Relaxed structures: Ni(001) on CdF2(111) (fluorite structure)

The metal film is strained to fit the substrate, and the learned potential PET-MAD placed it. DFT then relaxed the substrate's upper half and the film's two nearest planes, with the rest of the film rigid.

The substrate's slab alone (21 Cd and 42 F atoms), relaxed in r2SCAN+rVV10:
63
Lattice="-1.8966 9.8551 0 -7.5864 -6.57 0 0 0 26.1652" pbc="T T F"
F -7.589 -4.382 5.5
F -5.692 -1.097 5.5
F -1.899 -1.097 5.5
F -7.589 2.188 5.5
F -3.796 2.188 5.5
F -5.692 5.473 5.5
F -1.899 5.473 5.5
Cd -7.589 -2.193 6.283
Cd -3.795 -2.193 6.283
Cd -5.692 1.092 6.283
Cd -1.899 1.092 6.283
Cd -7.589 4.377 6.283
Cd -3.796 4.377 6.283
Cd -1.899 7.662 6.283
F -5.692 -3.287 7.06
F -7.588 -0.002 7.06
F -3.795 -0.002 7.06
F -0.002 -0.002 7.06
F -5.692 3.283 7.06
F -1.899 3.283 7.06
F -3.795 6.567 7.06
F -7.587 -2.191 8.609
F -3.794 -2.191 8.609
F -5.691 1.094 8.609
F -1.897 1.094 8.609
F -7.587 4.379 8.609
F -3.794 4.379 8.609
F -1.897 7.664 8.609
Cd -5.69 -3.285 9.387
Cd -7.586 0 9.387
Cd -3.793 0 9.387
Cd 0 0 9.387
Cd -5.69 3.285 9.387
Cd -1.897 3.285 9.387
Cd -3.793 6.57 9.387
F -7.587 -4.381 10.165
F -5.691 -1.096 10.165
F -1.897 -1.096 10.165
F -7.587 2.189 10.165
F -3.794 2.189 10.165
F -5.691 5.474 10.165
F -1.897 5.474 10.165
F -5.692 -3.287 11.714
F -7.589 -0.002 11.714
F -3.796 -0.002 11.714
F -0.002 -0.002 11.714
F -5.692 3.283 11.714
F -1.899 3.283 11.714
F -3.796 6.568 11.714
Cd -7.59 -4.383 12.49
Cd -5.693 -1.098 12.49
Cd -1.9 -1.098 12.49
Cd -7.59 2.187 12.49
Cd -3.796 2.187 12.49
Cd -5.693 5.472 12.49
Cd -1.9 5.472 12.49
F -7.59 -2.192 13.274
F -3.797 -2.192 13.274
F -5.693 1.093 13.274
F -1.9 1.093 13.274
F -7.59 4.378 13.274
F -3.797 4.378 13.274
F -1.9 7.662 13.274

The strained film alone (60 Ni atoms), relaxed in r2SCAN+rVV10:
60
Lattice="-1.8966 9.8551 0 -7.5864 -6.57 0 0 0 26.1652" pbc="T T F"
Ni -5.94 -4.803 15.528
Ni -7.963 -3.489 15.528
Ni -4.549 -2.832 15.528
Ni -6.572 -1.518 15.528
Ni -3.158 -0.861 15.528
Ni -8.595 -0.204 15.528
Ni -5.181 0.453 15.528
Ni -1.768 1.11 15.528
Ni -7.204 1.767 15.528
Ni -3.791 2.424 15.528
Ni -9.227 3.081 15.528
Ni -5.814 3.738 15.528
Ni -2.4 4.395 15.528
Ni -4.423 5.709 15.528
Ni -3.032 7.68 15.528
Ni -7.647 -5.132 17.239
Ni -6.256 -3.161 17.239
Ni -8.279 -1.847 17.239
Ni -4.865 -1.19 17.239
Ni -1.451 -0.533 17.239
Ni -6.888 0.124 17.239
Ni -3.475 0.781 17.239
Ni -8.911 1.438 17.239
Ni -5.498 2.095 17.239
Ni -2.084 2.752 17.239
Ni -7.521 3.409 17.239
Ni -4.107 4.066 17.239
Ni -6.13 5.38 17.239
Ni -2.716 6.037 17.239
Ni -4.739 7.351 17.239
Ni -5.941 -4.804 19.037
Ni -7.964 -3.49 19.037
Ni -4.55 -2.833 19.037
Ni -6.573 -1.519 19.037
Ni -3.159 -0.862 19.037
Ni -8.596 -0.205 19.037
Ni -5.182 0.452 19.037
Ni -1.768 1.109 19.037
Ni -7.205 1.766 19.037
Ni -3.791 2.423 19.037
Ni -9.228 3.08 19.037
Ni -5.814 3.737 19.037
Ni -2.4 4.394 19.037
Ni -4.423 5.708 19.037
Ni -3.033 7.679 19.037
Ni -7.648 -5.132 20.77
Ni -6.257 -3.161 20.77
Ni -8.28 -1.847 20.77
Ni -4.866 -1.19 20.77
Ni -1.452 -0.533 20.77
Ni -6.889 0.124 20.77
Ni -3.475 0.781 20.77
Ni -8.912 1.438 20.77
Ni -5.498 2.095 20.77
Ni -2.084 2.752 20.77
Ni -7.521 3.409 20.77
Ni -4.107 4.066 20.77
Ni -6.13 5.38 20.77
Ni -2.716 6.037 20.77
Ni -4.739 7.351 20.77
